Relaxed structures from a DFT study of these cases:
- an O vacancy near the interface of amorphous HfO2 on amorphous InGa3Zn2O8
- an O vacancy with added 2 F near the interface of amorphous HfO2 on amorphous InGa3Zn2O8

They can include metastable forms and reference structures, such as a clean host or a free molecule. Learned potentials proposed many of the starting structures, and made any amorphous part.

A periodic cell (F2Ga30Hf40In10O159Zn20, charge +1, net moment 1 μB), relaxed in r2SCAN:
261
Lattice="11 0 0 0 11 0 0 0 25.96" pbc="T T T"
O 6.278 8.419 0.041
Ga 0.852 4.86 0.188
O 0.624 1.335 0.37
Ga 1.806 9.354 0.546
O 4.52 5.747 0.735
O 4.268 10.973 0.659
O 0.461 8.108 0.874
O 3.431 8.441 0.913
Zn 4.763 1.878 0.971
O 10.268 5.845 0.961
In 9.755 2.411 1.094
O 7.693 9.956 1.334
Zn 7.273 0.839 1.707
O 1.828 5.501 1.677
O 7.177 5.834 1.71
Zn 7.076 7.936 1.78
In 9.819 9.771 1.82
O 1.076 10.369 1.94
Ga 1.417 1.273 2.126
O 6.24 2.574 2.128
Zn 5.724 4.534 2.089
Ga 4.497 9.737 2.077
O 3.167 2.007 2.171
Ga 0.521 6.761 2.283
O 8.979 7.768 2.337
O 0.599 3.006 2.397
O 9.352 0.814 2.457
O 8.906 3.694 2.548
Ga 8.899 5.58 2.526
In 3.481 6.723 2.472
Zn 2.619 3.815 2.698
O 5.785 0.02 2.946
O 5.238 8.036 2.86
O 1.731 7.835 3.16
O 4.251 4.828 3.366
O 3.375 10.127 3.49
Zn 7.594 2.797 3.622
O 10.593 5.777 3.565
Zn 4.065 0.977 3.686
Ga 1.53 9.638 3.739
Ga 0.168 4.041 3.907
O 10.336 9.58 3.965
O 1.199 0.703 4.072
O 8.176 6.005 4.287
Ga 6.755 10.577 4.425
In 10.111 0.734 4.5
In 9.079 7.9 4.503
O 1.903 4.239 4.572
Ga 5.473 7.797 4.712
O 7.114 8.819 4.688
O 8.032 0.904 4.892
O 3.474 6.806 4.851
O 10.257 2.894 5.022
O 6.608 3.496 5.06
Ga 3.494 4.964 5.175
O 3.679 1.924 5.251
Ga 7.231 5.115 5.541
O 1.664 9.272 5.609
O 5.888 6.338 5.717
O 5.859 0.174 5.918
In 1.941 1.125 6.038
Zn 5.091 2.815 6.122
Ga 2.764 7.928 6.104
O 4.584 8.568 6.328
O 10.853 0.243 6.542
O 9.763 7.828 6.463
Ga 7.473 0.99 6.722
Zn 0.062 9.231 6.714
Ga 10.504 3.279 6.802
O 4.108 4.422 6.86
Ga 4.781 10.252 7.065
O 10.539 5.047 7.213
O 1.121 2.555 7.332
O 7.942 5.079 7.263
Zn 5.65 7.098 7.439
O 3.115 10.96 7.442
O 6.339 2.231 7.516
O 9.113 2.215 7.535
Ga 9.146 6.507 7.601
O 2.08 7.267 7.678
O 8.366 10.632 7.683
Ga 9.939 0.541 8.172
Zn 0.949 5.735 8.191
O 7.426 7.478 8.217
O 5.89 10.186 8.499
In 7.744 3.491 8.644
O 0.516 9.728 8.654
Ga 4.212 4.529 8.799
Ga 7.524 9.266 8.763
O 4.58 6.468 8.938
Zn 5.47 1.361 9.02
Ga 2.31 10.271 8.971
Zn 1.86 2.404 9.057
O 3.828 2.754 9.241
O 10.272 6.792 9.165
Ga 2.832 7.235 9.438
O 3.518 8.98 9.519
O 2.349 5.303 9.555
O 6.069 4.437 9.726
O 9.887 0.867 9.986
O 7.133 1.879 9.983
Ga 10.794 8.625 9.993
O 8.993 9.153 10.008
O 2.039 0.681 10.077
In 6.361 6.479 10.251
O 4.683 0.4 10.406
O 8.85 4.112 10.413
O 0.769 3.004 10.546
O 6.473 8.674 10.487
Ga 9.624 5.79 10.627
O 1.391 7.775 10.647
Ga 4.892 9.636 10.649
Ga 8.297 0.876 10.968
Zn 0.491 0.47 11.122
Ga 1.677 4.44 11.204
O 8.211 6.752 11.199
In 3.664 1.823 11.388
Zn 6.975 3.366 11.388
Ga 8.042 8.673 11.613
O 3.445 3.923 11.688
O 0.076 5.346 11.655
O 0.045 9.579 11.825
O 5.13 6.59 11.932
In 10.112 3.127 12.031
O 8.012 10.53 12.165
O 8.218 2.14 12.406
O 4.55 9.335 12.421
Ga 1.127 8.102 12.522
F 5.728 1.375 12.561
Ga 4.015 5.362 12.616
O 10.825 1.242 12.769
O 2.338 6.356 12.928
O 2.739 0.898 12.967
F 6.104 4.133 12.964
O 1.213 3.636 13.218
Zn 5.728 7.992 13.205
Zn 9.895 10.481 13.18
O 7.639 8.122 13.342
O 10.647 7.344 13.383
O 9.638 4.312 13.748
Zn 3.488 10.208 13.678
Hf 0.305 5.48 13.834
Hf 7.135 0.997 14.072
Hf 1.365 1.829 14.111
O 2.044 8.677 14.109
O 4.281 5.332 14.46
Zn 8.902 7.32 14.591
O 8.741 10.825 14.688
O 5.537 2.188 14.93
Hf 3.151 7.054 14.853
O 4.921 8.023 14.978
O 0.492 0.041 15.123
Hf 5.744 4.156 15.13
O 8.221 2.266 15.297
O 5.987 10.717 15.27
O 1.655 5.678 15.4
O 10.979 2.492 15.547
O 7.363 5.169 15.538
O 2.754 2.341 15.556
O 10.091 5.963 15.593
O 3.228 10.56 15.557
Hf 9.192 4.068 15.799
Hf 9.772 0.931 16.03
Hf 4.464 1.019 16.209
O 7.916 7.974 16.165
Hf 1.432 9.607 16.192
Hf 6.134 8.975 16.449
O 2.6 7.773 16.673
O 10.922 8.168 16.696
O 5.372 4.143 17.067
O 10.943 4.208 17.13
Hf 0.653 6.287 17.083
Hf 1.728 3.09 17.164
O 10.117 10.47 17.443
O 5.884 1.319 17.642
O 5.44 7.315 17.57
O 8.416 4.385 17.681
Hf 9.099 8.593 17.748
O 9.415 1.925 17.841
Hf 6.84 5.746 17.811
O 3.44 2.018 17.945
O 7.462 9.825 17.89
O 4.882 9.854 17.912
O 2.097 10.194 17.923
O 2.175 4.902 18.038
O 0.946 1.821 18.5
Hf 3.635 8.197 18.467
O 8.216 6.958 18.699
Hf 5.244 2.961 18.809
Hf 9.98 3.732 18.914
O 10.723 5.86 18.922
O 1.62 7.61 19.03
Hf 6.383 0.056 19.238
Hf 10.049 0.516 19.195
Hf 2.638 0.588 19.349
O 6.052 4.889 19.43
O 10.107 8.544 19.551
O 3.811 6.574 19.704
O 6.881 2.189 19.804
Hf 1.746 5.7 19.93
O 4.595 1.015 20.019
O 3.222 9.53 20.112
O 8.353 10.889 20.122
O 0.725 10.895 20.201
O 0.683 3.964 20.315
O 8.791 4.623 20.262
O 9.802 2.167 20.436
O 4.175 3.524 20.449
Hf 9.444 6.583 20.456
Hf 0.924 8.865 20.544
O 6.122 9.821 20.934
O 2.324 1.706 21.13
Hf 4.722 5.405 21.182
Hf 7.593 3.321 21.302
O 0.378 6.866 21.292
O 8.034 7.753 21.331
Hf 0.5 2.349 21.527
O 2.632 5.641 21.751
Hf 8.088 9.699 21.802
Hf 4.351 9.104 21.869
Hf 4.184 2.071 22.003
O 6.613 4.956 21.998
O 5.287 7.244 22.036
O 10.255 9.512 21.958
O 2.27 8.493 22.163
O 4.198 0.014 22.526
O 6.205 2.189 22.514
O 9.118 5.761 22.485
O 8.69 2.847 22.937
O 4.22 4.022 22.913
Hf 7.226 6.724 22.954
O 0.445 3.518 23.13
Hf 1.615 6.812 23.082
O 0.41 0.969 23.226
O 7.188 8.757 23.503
O 8.65 10.817 23.499
Hf 10.651 10.188 23.763
Hf 9.636 4.415 23.881
O 3.148 1.752 24.029
O 0.312 8.235 23.992
O 4.279 8.96 24.022
Hf 7.087 2.215 24.4
O 3.086 6.395 24.421
O 0.296 5.818 24.523
O 5.783 5.996 24.469
Hf 3.898 10.894 24.559
O 6.05 0.341 24.692
Hf 1.248 2.208 24.658
Hf 4.124 4.502 24.8
O 8.451 6.604 24.756
O 1.903 10.298 24.947
O 8.014 3.936 25.068
Hf 7.485 9.99 25.14
O 5.411 3.02 25.407
Hf 10.17 7.372 25.406
Hf 4.618 7.477 25.35
O 10.653 3.511 25.532
O 2.312 3.845 25.473
O 9.577 9.438 25.51
Zn 7.173 5.486 25.805
O 8.186 1.265 25.902

A periodic cell (F2Ga30Hf40In10O159Zn20, charge +2), relaxed in r2SCAN:
261
Lattice="11 0 0 0 11 0 0 0 25.96" pbc="T T T"
O 6.289 8.407 0.035
Ga 0.853 4.859 0.193
O 0.622 1.336 0.372
Ga 1.808 9.353 0.545
O 4.525 5.742 0.729
O 4.272 10.975 0.659
O 0.464 8.105 0.875
O 3.436 8.441 0.909
Zn 4.763 1.88 0.973
O 10.271 5.844 0.968
In 9.752 2.41 1.094
O 7.687 9.95 1.343
Zn 7.269 0.829 1.71
O 1.833 5.5 1.681
O 7.183 5.835 1.709
Zn 7.082 7.939 1.779
In 9.822 9.771 1.821
O 1.079 10.368 1.939
Ga 1.416 1.273 2.126
O 6.248 2.572 2.132
Zn 5.729 4.536 2.09
Ga 4.498 9.737 2.076
O 3.168 2.009 2.174
Ga 0.526 6.76 2.287
O 8.979 7.765 2.337
O 0.602 3.01 2.401
O 9.351 0.813 2.456
Ga 8.904 5.578 2.527
In 3.487 6.725 2.469
O 8.902 3.69 2.55
Zn 2.621 3.817 2.699
O 5.242 8.037 2.857
O 5.787 0.024 2.95
O 1.737 7.837 3.159
O 4.256 4.825 3.366
O 3.379 10.128 3.49
Zn 7.603 2.783 3.634
O 10.598 5.776 3.57
Zn 4.064 0.977 3.686
Ga 1.532 9.639 3.738
Ga 0.176 4.041 3.917
O 10.339 9.577 3.963
O 1.2 0.702 4.071
O 8.179 6 4.287
Ga 6.756 10.577 4.431
In 10.113 0.731 4.499
In 9.08 7.898 4.505
O 1.916 4.231 4.578
Ga 5.476 7.796 4.711
O 7.115 8.818 4.689
O 3.475 6.808 4.848
O 8.032 0.908 4.89
O 10.259 2.892 5.025
O 6.618 3.483 5.077
Ga 3.506 4.969 5.178
O 3.682 1.91 5.26
Ga 7.233 5.113 5.543
O 1.67 9.279 5.61
O 5.881 6.329 5.709
O 5.864 0.176 5.925
In 1.934 1.112 6.041
Zn 5.091 2.81 6.125
Ga 2.767 7.931 6.103
O 4.589 8.566 6.331
O 10.847 0.237 6.538
O 9.766 7.824 6.461
Ga 7.482 0.998 6.725
Zn 0.063 9.226 6.71
Ga 10.502 3.272 6.807
O 4.112 4.415 6.863
Ga 4.78 10.252 7.064
O 10.532 5.039 7.222
O 1.117 2.542 7.338
O 7.933 5.085 7.269
Zn 5.653 7.087 7.435
O 3.116 10.96 7.447
O 6.328 2.228 7.529
O 9.102 2.209 7.531
Ga 9.143 6.509 7.603
O 2.08 7.268 7.676
O 8.361 10.63 7.687
Ga 9.94 0.531 8.172
Zn 0.949 5.737 8.183
O 7.422 7.486 8.215
O 5.881 10.208 8.512
In 7.747 3.496 8.648
O 0.508 9.734 8.653
Ga 4.216 4.524 8.803
Ga 7.521 9.27 8.769
O 4.583 6.463 8.938
Zn 5.476 1.346 9.027
Ga 2.303 10.264 8.969
Zn 1.869 2.391 9.057
O 3.841 2.74 9.246
O 10.27 6.796 9.164
Ga 2.834 7.231 9.435
O 2.352 5.297 9.546
O 3.52 8.978 9.515
O 6.07 4.432 9.737
O 9.892 0.871 9.984
O 7.132 1.872 9.982
Ga 10.789 8.624 9.992
O 8.989 9.158 10.015
O 2.054 0.671 10.086
In 6.361 6.478 10.252
O 4.707 0.404 10.433
O 8.854 4.11 10.408
O 0.782 2.995 10.546
O 6.473 8.675 10.487
Ga 9.623 5.791 10.624
O 1.392 7.777 10.642
Ga 4.891 9.63 10.641
Ga 8.304 0.87 10.965
Zn 0.495 0.467 11.12
Ga 1.68 4.442 11.196
O 8.21 6.752 11.2
In 3.668 1.83 11.399
Zn 6.964 3.36 11.393
O 0.076 5.341 11.648
Ga 8.041 8.672 11.621
O 3.449 3.929 11.681
O 0.043 9.579 11.824
O 5.121 6.607 11.929
In 10.116 3.127 12.021
O 8.005 10.534 12.169
O 8.221 2.143 12.396
O 4.544 9.344 12.421
Ga 1.125 8.102 12.517
F 5.728 1.424 12.556
Ga 4.014 5.37 12.614
O 10.825 1.243 12.765
O 2.334 6.359 12.925
O 2.748 0.894 12.977
F 6.105 4.153 12.963
O 1.217 3.634 13.215
Zn 5.727 7.998 13.205
Zn 9.896 10.479 13.184
O 10.643 7.342 13.378
O 7.633 8.136 13.352
O 9.641 4.305 13.744
Zn 3.479 10.207 13.684
Hf 0.304 5.478 13.827
Hf 7.133 1 14.068
Hf 1.362 1.83 14.109
O 2.042 8.68 14.106
O 4.277 5.336 14.458
Zn 8.89 7.316 14.588
O 8.736 10.825 14.69
O 5.536 2.189 14.933
Hf 3.143 7.054 14.851
O 4.916 8.028 14.973
O 0.485 0.036 15.115
Hf 5.738 4.158 15.127
O 8.221 2.267 15.29
O 5.979 10.719 15.259
O 1.651 5.676 15.396
O 7.359 5.172 15.535
O 2.752 2.337 15.556
O 10.983 2.489 15.551
O 10.085 5.964 15.586
O 3.218 10.557 15.558
Hf 9.185 4.07 15.792
Hf 9.77 0.931 16.029
Hf 4.461 1.019 16.21
O 7.906 7.956 16.176
Hf 1.416 9.606 16.195
Hf 6.133 8.983 16.441
O 2.587 7.774 16.67
O 10.912 8.164 16.697
O 5.369 4.154 17.065
O 10.936 4.208 17.125
Hf 0.644 6.282 17.073
Hf 1.722 3.086 17.159
O 10.127 10.469 17.442
O 5.885 1.327 17.641
O 5.427 7.33 17.568
O 8.409 4.392 17.678
O 9.41 1.925 17.84
Hf 6.84 5.761 17.797
Hf 9.097 8.594 17.751
O 3.438 2.02 17.945
O 7.461 9.834 17.881
O 4.878 9.872 17.896
O 2.105 10.181 17.925
O 2.168 4.901 18.034
O 0.943 1.816 18.496
Hf 3.626 8.22 18.454
O 8.212 6.962 18.704
Hf 5.242 2.969 18.803
Hf 9.972 3.732 18.909
O 10.722 5.861 18.919
O 1.624 7.61 19.04
Hf 6.386 0.065 19.237
Hf 10.052 0.519 19.194
Hf 2.636 0.59 19.349
O 6.04 4.911 19.421
O 10.109 8.543 19.552
O 3.813 6.579 19.694
O 6.879 2.196 19.806
Hf 1.74 5.692 19.921
O 4.594 1.017 20.019
O 3.228 9.532 20.113
O 8.355 10.889 20.118
O 0.726 10.894 20.199
O 0.675 3.965 20.315
O 8.78 4.626 20.254
O 9.795 2.17 20.439
O 4.174 3.527 20.444
Hf 9.446 6.582 20.455
Hf 0.923 8.866 20.551
O 6.127 9.825 20.934
O 2.32 1.711 21.127
Hf 4.734 5.405 21.176
Hf 7.605 3.313 21.308
O 0.381 6.86 21.295
O 8.041 7.755 21.334
Hf 0.494 2.351 21.533
O 2.65 5.653 21.738
Hf 8.091 9.702 21.802
Hf 4.357 9.107 21.868
Hf 4.181 2.07 21.998
O 6.617 4.951 21.993
O 5.293 7.245 22.031
O 10.259 9.514 21.961
O 2.271 8.493 22.165
O 4.197 0.016 22.523
O 6.201 2.196 22.517
O 9.119 5.75 22.473
O 4.218 4.03 22.906
Hf 7.228 6.721 22.949
O 8.692 2.844 22.95
O 0.445 3.523 23.134
Hf 1.612 6.816 23.085
O 0.408 0.971 23.228
O 7.198 8.752 23.506
O 8.65 10.817 23.502
Hf 10.653 10.189 23.767
Hf 9.63 4.42 23.893
O 3.148 1.756 24.026
O 0.315 8.235 23.996
O 4.284 8.962 24.021
Hf 7.084 2.211 24.403
O 3.088 6.394 24.418
O 0.299 5.819 24.528
O 5.787 5.995 24.464
Hf 3.897 10.897 24.557
O 6.049 0.338 24.689
Hf 1.248 2.21 24.659
O 8.466 6.575 24.745
Hf 4.122 4.503 24.804
O 1.902 10.301 24.948
O 8.012 3.925 25.084
Hf 7.484 9.988 25.141
Hf 4.62 7.479 25.345
O 5.407 3.018 25.408
Hf 10.172 7.37 25.41
O 10.654 3.511 25.536
O 2.313 3.845 25.477
O 9.574 9.434 25.514
Zn 7.167 5.482 25.804
O 8.178 1.253 25.91

A periodic cell (F2Ga30Hf40In10O159Zn20), relaxed in r2SCAN:
261
Lattice="11 0 0 0 11 0 0 0 25.96" pbc="T T T"
O 6.294 8.405 0.018
Ga 0.863 4.851 0.208
O 0.616 1.325 0.357
Ga 1.819 9.351 0.554
O 4.516 5.751 0.731
O 4.279 10.984 0.657
O 0.556 8.037 0.812
O 3.455 8.46 0.915
Zn 4.772 1.884 0.996
O 10.278 5.836 0.951
In 9.72 2.446 1.086
O 7.704 9.963 1.341
Zn 7.287 0.858 1.73
O 1.838 5.514 1.686
O 7.179 5.873 1.729
Zn 7.09 7.979 1.798
In 9.79 9.821 1.836
O 1.034 10.367 1.925
Ga 1.393 1.298 2.112
O 6.237 2.607 2.142
Zn 5.741 4.558 2.113
Ga 4.509 9.771 2.092
O 3.151 2.02 2.159
Ga 0.513 6.779 2.277
O 9.047 7.78 2.341
O 0.587 3.042 2.358
O 9.347 0.87 2.467
O 8.894 3.731 2.549
In 3.474 6.761 2.468
Ga 8.893 5.616 2.552
Zn 2.632 3.832 2.683
O 5.245 8.076 2.848
O 5.769 0.054 2.974
O 1.708 7.867 3.163
O 4.247 4.871 3.353
O 3.344 10.168 3.467
Zn 7.583 2.853 3.645
O 10.593 5.799 3.562
Zn 4.048 1.008 3.7
Ga 1.502 9.681 3.724
Ga 0.164 4.067 3.875
O 1.181 0.769 4.048
O 10.311 9.651 3.981
O 8.186 6.048 4.32
In 10.098 0.795 4.51
O 1.897 4.268 4.543
In 9.078 7.951 4.503
Ga 6.761 10.662 4.455
Ga 5.492 7.865 4.692
O 7.125 8.897 4.67
O 3.5 6.871 4.817
O 8.031 0.997 4.916
O 10.225 2.957 5.001
O 6.597 3.578 5.074
Ga 3.477 5.022 5.136
O 3.673 2.02 5.226
Ga 7.236 5.177 5.602
O 1.625 9.336 5.577
O 5.93 6.449 5.74
O 5.873 0.28 5.936
In 1.91 1.284 6.011
Ga 2.764 8.02 6.033
Zn 5.079 2.888 6.149
O 4.571 8.694 6.259
O 9.735 7.928 6.468
O 10.855 0.363 6.562
Zn 0.037 9.339 6.7
Ga 7.484 1.125 6.762
Ga 10.409 3.408 6.771
O 4.096 4.533 6.805
Ga 4.761 10.368 7.049
O 10.567 5.179 7.126
O 1.054 2.72 7.283
O 7.98 5.118 7.315
O 3.083 0.065 7.357
Zn 5.643 7.294 7.406
O 6.31 2.324 7.549
O 9.089 2.333 7.574
Ga 9.153 6.569 7.579
O 2.073 7.38 7.604
O 8.38 10.752 7.716
Zn 0.979 5.841 8.124
Ga 9.948 0.676 8.22
O 7.42 7.598 8.235
O 5.847 10.239 8.497
O 0.502 9.799 8.623
Ga 4.259 4.684 8.72
In 7.662 3.534 8.816
Ga 7.532 9.403 8.794
O 4.574 6.685 8.889
Ga 2.278 10.417 8.89
Zn 1.771 2.698 8.987
Zn 5.537 1.398 9.087
O 3.762 2.926 9.126
O 10.281 6.834 9.136
Ga 2.849 7.4 9.345
O 6.014 4.651 9.534
O 2.389 5.466 9.494
O 3.473 9.154 9.489
O 1.898 0.847 9.925
O 7.251 1.77 9.915
Ga 10.813 8.668 9.947
O 10.007 1.056 10.047
O 9.029 9.221 9.992
In 6.436 6.65 10.107
O 4.565 0.556 10.421
O 8.902 4.162 10.496
O 6.521 8.88 10.527
Ga 9.656 5.863 10.608
O 1.386 7.762 10.563
Ga 4.876 9.799 10.63
O 1.229 3.213 10.771
Ga 8.37 0.983 11.048
Zn 0.531 0.365 11.145
In 3.373 2.059 11.107
O 8.244 6.814 11.195
Ga 1.887 4.949 11.28
Ga 8.104 8.78 11.645
O 3.511 4.08 11.736
O 0.039 5.325 11.671
O 0.128 9.56 11.773
O 5.365 6.611 11.895
In 10.493 3.033 12.017
O 8.388 10.588 12.245
Zn 7.923 4.029 12.256
O 4.401 9.262 12.32
O 8.48 2.159 12.512
Ga 4.693 5.123 12.53
Ga 1.158 8.094 12.466
F 6.039 0.817 12.627
O 2.111 6.354 12.785
O 3.018 1.143 12.905
O 0.167 1.202 12.886
F 6.119 3.932 13.003
Zn 5.726 8.109 13.161
O 7.616 8.269 13.346
O 10.607 7.456 13.396
Zn 10.101 10.46 13.352
O 1.001 3.642 13.544
Zn 3.524 10.348 13.537
O 9.31 4.511 13.586
Hf 0.156 5.536 13.821
O 2.114 8.688 14.042
Hf 7.297 0.939 14.128
Hf 1.727 1.891 14.204
O 4.253 5.315 14.302
Zn 8.987 7.627 14.525
Hf 3.113 6.995 14.672
O 4.906 7.93 14.931
O 8.669 10.738 14.896
O 0.166 10.502 15.026
O 5.723 2.019 15.093
O 6.009 10.528 15.23
O 8.578 2.266 15.283
O 1.579 5.764 15.291
O 2.944 10.976 15.324
Hf 5.084 3.854 15.411
O 3.095 2.926 15.514
O 9.99 5.919 15.574
Hf 8.776 4.234 15.698
O 6.891 4.914 15.651
O 0.676 1.816 15.936
Hf 9.877 0.832 16.104
Hf 1.453 9.476 16.102
O 7.979 7.872 16.162
Hf 4.651 0.598 16.325
Hf 6.161 8.778 16.353
O 2.642 7.726 16.567
O 10.912 8.092 16.751
O 10.918 4.029 16.957
Hf 0.571 6.157 17.014
Hf 1.81 2.991 17.218
O 5.086 4.091 17.328
O 4.687 9.806 17.46
O 5.431 7.247 17.597
O 9.967 10.399 17.569
O 5.986 1.203 17.743
O 8.366 4.346 17.666
Hf 9.056 8.514 17.806
O 2.061 10.16 17.845
O 3.453 1.794 17.892
O 9.48 1.852 17.897
Hf 6.727 5.622 17.899
O 2.094 4.884 17.981
O 7.318 9.636 17.998
Hf 3.602 8.118 18.395
O 0.993 1.816 18.71
O 8.132 6.855 18.725
Hf 10.015 3.662 18.834
Hf 5.225 2.793 18.927
O 10.685 5.781 18.853
O 1.636 7.581 19.031
Hf 10.134 0.495 19.264
Hf 6.535 0.032 19.365
Hf 2.651 0.481 19.354
O 6.089 4.729 19.548
O 3.807 6.447 19.643
O 10.069 8.404 19.589
O 6.942 2.106 19.881
Hf 1.756 5.673 19.9
O 4.64 0.952 20.033
O 3.414 9.463 20.007
O 8.806 4.523 20.204
O 0.792 10.745 20.197
O 8.436 10.829 20.175
O 0.689 3.965 20.297
Hf 9.416 6.473 20.44
O 9.833 2.13 20.494
O 4.114 3.449 20.479
Hf 0.861 8.753 20.56
O 6.189 9.796 21
O 2.346 1.606 21.16
Hf 4.705 5.341 21.206
Hf 7.623 3.31 21.339
O 0.365 6.769 21.284
O 8.06 7.687 21.355
Hf 0.555 2.372 21.514
O 2.634 5.6 21.734
Hf 4.378 9.059 21.854
Hf 8.146 9.626 21.865
O 6.598 4.911 22.048
O 5.292 7.199 22.009
O 10.287 9.464 21.977
Hf 4.177 2.025 22.06
O 2.295 8.434 22.088
O 9.096 5.654 22.437
O 6.198 2.163 22.53
O 4.202 10.967 22.527
O 4.21 4 22.934
O 8.673 2.83 22.997
Hf 7.237 6.672 22.963
O 0.453 3.513 23.132
Hf 1.636 6.765 23.081
O 0.425 0.959 23.224
O 7.242 8.703 23.535
O 8.7 10.77 23.524
Hf 10.699 10.174 23.785
Hf 9.624 4.412 23.923
O 3.16 1.717 24.036
O 0.346 8.209 23.973
O 4.278 8.923 24.009
Hf 7.086 2.205 24.425
O 3.108 6.377 24.402
O 0.318 5.796 24.515
O 5.806 5.981 24.484
Hf 3.916 10.856 24.563
O 6.061 0.307 24.681
Hf 1.251 2.2 24.657
O 8.518 6.501 24.716
Hf 4.134 4.499 24.825
O 1.905 10.28 24.943
O 8.026 3.907 25.139
Hf 7.508 9.984 25.177
O 5.408 3.006 25.416
Hf 10.204 7.361 25.404
Hf 4.644 7.471 25.368
O 10.672 3.501 25.533
O 2.323 3.832 25.485
O 9.62 9.413 25.532
Zn 7.196 5.486 25.834
O 8.196 1.247 25.885
